Relaxed crystal structures

Cs2Cu7Se6 (R32), relaxed in r2SCAN:
{"group": "R32", "cell": {"a": 9.684, "c": 12.157}, "sites": [["Cs", "6c", 0, 0, 0.2669], ["Cu", "3a", 0, 0, 0], ["Cu", "9d", 0.7411, 0, 0], ["Cu", "9e", 0.2487, 0, 0.5], ["Se", "9d", 0.2519, 0, 0], ["Se", "9e", 0.7491, 0, 0.5]]}

Cs2Cu7Se6 (C222), relaxed in r2SCAN:
{"group": "C222", "cell": {"a": 9.789, "b": 9.911, "c": 6.946}, "sites": [["Cs", "4k", 0.25, 0.25, 0.7335], ["Cu", "4e", 0.1225, 0, 0], ["Cu", "2d", 0, 0, 0.5], ["Cu", "8l", 0.8739, 0.619, 0.2485], ["Se", "8l", 0.1261, 0.1321, 0.2684], ["Se", "2b", 0, 0.5, 0], ["Se", "2c", 0.5, 0, 0.5]]}

Cs2Cu9Se6 (P2/m), relaxed in r2SCAN:
{"group": "P2/m", "cell": {"a": 10.262, "b": 4.004, "c": 8.98, "beta": 89.63}, "sites": [["Cs", "2m", 0.2478, 0, 0.0409], ["Cu", "2n", 0.2582, 0.5, 0.6681], ["Cu", "2m", 0.1009, 0, 0.6308], ["Cu", "2m", 0.4289, 0, 0.6291], ["Cu", "2n", 0.3928, 0.5, 0.4235], ["Cu", "1f", 0, 0.5, 0.5], ["Se", "2m", 0.2591, 0, 0.439], ["Se", "2n", 0.036, 0.5, 0.7604], ["Se", "2n", 0.4642, 0.5, 0.7876]]}

Cs2Cu7Te2Se4 (Cmm2), relaxed in r2SCAN:
{"group": "Cmm2", "cell": {"a": 8.249, "b": 8.119, "c": 10.436}, "sites": [["Cs", "4e", 0, 0.2505, 0], ["Te", "4e", 0, 0.2447, 0.4895], ["Se", "4d", 0.2437, 0, 0.2155], ["Se", "4d", 0.2514, 0, 0.7781], ["Cu", "2b", 0, 0.5, 0.314], ["Cu", "4c", 0.25, 0.25, 0.3323], ["Cu", "2a", 0, 0, 0.6557], ["Cu", "2b", 0, 0.5, 0.645], ["Cu", "4c", 0.25, 0.25, 0.6548]]}

CsCu5TeSe2 (Pm), relaxed in r2SCAN:
{"group": "Pm", "cell": {"a": 4.072, "b": 10.989, "c": 4.075, "beta": 92.91}, "sites": [["Cs", "1a", 0, 0, 0], ["Cu", "1b", 0.4661, 0.5, 0.4855], ["Cu", "2c", 0.4559, 0.3293, 0.0024], ["Cu", "2c", 0.9975, 0.3275, 0.4326], ["Te", "1b", 0.9711, 0.5, 0.9624], ["Se", "2c", 0.5031, 0.2072, 0.5062]]}

CsCu4TeSe2 (P4/mmm), relaxed in r2SCAN:
{"group": "P4/mmm", "cell": {"a": 4.02, "c": 10.883}, "sites": [["Cs", "1a", 0, 0, 0], ["Cu", "4i", 0, 0.5, 0.3346], ["Te", "1b", 0, 0, 0.5], ["Se", "2h", 0.5, 0.5, 0.2112]]}

CsCu4TeSe2 (P4/nmm), relaxed in r2SCAN:
{"group": "P4/nmm", "origin": 1, "cell": {"a": 4.038, "c": 21.694}, "sites": [["Cs", "2c", 0, 0.5, 0.8311], ["Cu", "2a", 0, 0, 0], ["Cu", "2b", 0, 0, 0.5], ["Cu", "4f", 0, 0, 0.3364], ["Se", "2c", 0, 0.5, 0.065], ["Se", "2c", 0, 0.5, 0.2768], ["Te", "2c", 0, 0.5, 0.5782]]}

Cs2Cu7Te2Se4 (P4mm), relaxed in r2SCAN:
{"group": "P4mm", "cell": {"a": 4.005, "c": 21.027}, "sites": [["Cs", "1a", 0, 0, 0], ["Cs", "1b", 0.5, 0.5, 0.3525], ["Cu", "1a", 0, 0, 0.6162], ["Cu", "2c", 0.5, 0, 0.1763], ["Cu", "2c", 0.5, 0, 0.5322], ["Cu", "2c", 0.5, 0, 0.8212], ["Te", "1a", 0, 0, 0.7425], ["Te", "1b", 0.5, 0.5, 0.6186], ["Se", "1a", 0, 0, 0.2442], ["Se", "1a", 0, 0, 0.4635], ["Se", "1b", 0.5, 0.5, 0.1085], ["Se", "1b", 0.5, 0.5, 0.8877]]}

CsCu4TeSe2 (P4/nmm), relaxed in r2SCAN:
{"group": "P4/nmm", "origin": 1, "cell": {"a": 4.033, "c": 21.091}, "sites": [["Cs", "2c", 0, 0.5, 0.8265], ["Cu", "2a", 0, 0, 0], ["Cu", "2c", 0, 0.5, 0.4304], ["Cu", "4f", 0, 0, 0.3517], ["Se", "2c", 0, 0.5, 0.067], ["Se", "2c", 0, 0.5, 0.2844], ["Te", "2c", 0, 0.5, 0.5619]]}

Cs2Cu9Te2Se5 (I4mm), relaxed in PBE:
{"group": "I4mm", "cell": {"a": 4.032, "c": 48.637}, "sites": [["Cs", "2a", 0, 0, 0], ["Cs", "2a", 0, 0, 0.6536], ["Cu", "4b", 0, 0.5, 0.0766], ["Cu", "4b", 0, 0.5, 0.232], ["Cu", "2a", 0, 0, 0.2688], ["Cu", "4b", 0, 0.5, 0.3478], ["Cu", "4b", 0, 0.5, 0.4233], ["Te", "2a", 0, 0, 0.7699], ["Te", "2a", 0, 0, 0.8853], ["Se", "2a", 0, 0, 0.5469], ["Se", "2a", 0, 0, 0.1063], ["Se", "2a", 0, 0, 0.2019], ["Se", "2a", 0, 0, 0.3205], ["Se", "2a", 0, 0, 0.4511]]}

CsCu4TeSe2 (P21/m), relaxed in r2SCAN:
{"group": "P2_1/m", "cell": {"a": 4.189, "b": 4.198, "c": 20.469, "beta": 90.2}, "sites": [["Cs", "2e", 0.2468, 0.25, 0.3292], ["Cu", "2e", 0.6188, 0.25, 0.1661], ["Cu", "2e", 0.6397, 0.25, 0.9875], ["Cu", "2e", 0.7229, 0.25, 0.8484], ["Cu", "2e", 0.75, 0.25, 0.4999], ["Te", "2e", 0.1666, 0.25, 0.0732], ["Se", "2e", 0.2274, 0.25, 0.7857], ["Se", "2e", 0.2512, 0.25, 0.5646]]}

Cs2Cu9Te2Se5 (I4mm), relaxed in r2SCAN:
{"group": "I4mm", "cell": {"a": 3.995, "c": 48.247}, "sites": [["Cs", "2a", 0, 0, 0], ["Cs", "2a", 0, 0, 0.654], ["Cu", "4b", 0, 0.5, 0.0769], ["Cu", "4b", 0, 0.5, 0.2324], ["Cu", "2a", 0, 0, 0.2694], ["Cu", "4b", 0, 0.5, 0.3483], ["Cu", "4b", 0, 0.5, 0.4234], ["Te", "2a", 0, 0, 0.77], ["Te", "2a", 0, 0, 0.8856], ["Se", "2a", 0, 0, 0.5472], ["Se", "2a", 0, 0, 0.1065], ["Se", "2a", 0, 0, 0.2022], ["Se", "2a", 0, 0, 0.3211], ["Se", "2a", 0, 0, 0.4512]]}
